Relaxed surfaces of ScTaC (Pmmn)

Miller indices refer to the conventional cell with roughly a = 3.3 Å, b = 4.4 Å, c = 6.5 Å. A slab's termination, or an adsorbate's site, needn't be the most stable one. Unless it was free, the lattice is the bulk crystal's, which may come from another functional.

A (001) slab (4 C, 4 Sc and 4 Ta atoms), relaxed in RPBE:
12
Lattice="3.2765 0 0 0 4.3924 0 0 0 26.2849" pbc="T T F"
Sc 2.457 3.294 7.488
C 0.819 3.294 8.98
Ta 0.819 1.098 9.191
Ta 2.457 3.294 10.5
C 2.457 1.098 10.672
Sc 0.819 1.098 12.234
Sc 2.457 3.294 14.051
C 0.819 3.294 15.613
Ta 0.819 1.098 15.785
Ta 2.457 3.294 17.094
C 2.457 1.098 17.305
Sc 0.819 1.098 18.797

A (001) slab with H added as an adsorbate (8 C, 1 H, 8 Sc and 8 Ta atoms), relaxed in RPBE with the first 14 atoms held:
25
Lattice="3.2765 4.3924 0 -3.2765 4.3924 0 0 0 26.2849" pbc="T T F"
Sc -0.819 3.294 6.238
Sc 2.457 3.294 6.238
C -2.457 3.294 7.73
C 0.819 3.294 7.73
Ta 0.819 1.098 7.941
Ta 0.819 5.49 7.941
Ta -0.819 3.294 9.25
Ta 2.457 3.294 9.25
C -0.819 1.098 9.422
C -0.819 5.49 9.422
Sc 0.819 1.098 10.984
Sc 0.819 5.49 10.984
Sc -0.819 3.294 12.801
Sc 2.457 3.294 12.801
C 0.819 3.294 14.334
C -2.457 3.294 14.355
Ta 0.819 1.112 14.527
Ta 0.819 5.476 14.527
Ta -0.816 3.294 15.839
Ta 2.454 3.294 15.839
C -0.819 1.098 16.053
C -0.819 5.49 16.053
H -2.457 3.294 17.145
Sc 0.819 1.117 17.54
Sc 0.819 5.472 17.54

A (001) slab with H added as an adsorbate (8 C, 1 H, 8 Sc and 8 Ta atoms), relaxed in RPBE with the first 14 atoms held:
25
Lattice="3.2765 4.3924 0 -3.2765 4.3924 0 0 0 26.2849" pbc="T T F"
Sc -0.819 3.294 6.238
Sc 2.457 3.294 6.238
C -2.457 3.294 7.73
C 0.819 3.294 7.73
Ta 0.819 1.098 7.941
Ta 0.819 5.49 7.941
Ta -0.819 3.294 9.25
Ta 2.457 3.294 9.25
C -0.819 1.098 9.422
C -0.819 5.49 9.422
Sc 0.819 1.098 10.984
Sc 0.819 5.49 10.984
Sc -0.819 3.294 12.801
Sc 2.457 3.294 12.801
C -2.457 3.294 14.369
C 0.819 3.294 14.369
Ta -2.456 5.49 14.544
Ta 0.818 5.49 14.544
Ta -0.819 3.308 15.839
Ta -0.819 7.673 15.839
C -0.819 1.098 16.029
C -0.819 5.49 16.083
Sc 0.728 1.098 17.616
Sc 0.91 5.49 17.616
H -0.819 1.098 18.948

A (001) slab with H added as an adsorbate (8 C, 1 H, 8 Sc and 8 Ta atoms), relaxed in RPBE with the first 14 atoms held:
25
Lattice="3.2765 4.3924 0 -3.2765 4.3924 0 0 0 26.2849" pbc="T T F"
Sc -0.819 3.294 6.238
Sc 2.457 3.294 6.238
C -2.457 3.294 7.73
C 0.819 3.294 7.73
Ta 0.819 1.098 7.941
Ta 0.819 5.49 7.941
Ta -0.819 3.294 9.25
Ta 2.457 3.294 9.25
C -0.819 1.098 9.422
C -0.819 5.49 9.422
Sc 0.819 1.098 10.984
Sc 0.819 5.49 10.984
Sc -0.819 3.294 12.801
Sc 2.457 3.294 12.801
C -2.455 3.294 14.366
C 0.816 3.294 14.366
Ta 0.819 1.098 14.537
Ta 0.819 5.49 14.537
Ta -0.819 3.294 15.847
Ta 2.457 3.294 15.868
C -0.819 1.104 16.047
C -0.819 5.485 16.047
Sc 0.819 1.098 17.538
Sc 0.819 5.49 17.538
H 2.457 3.294 17.852
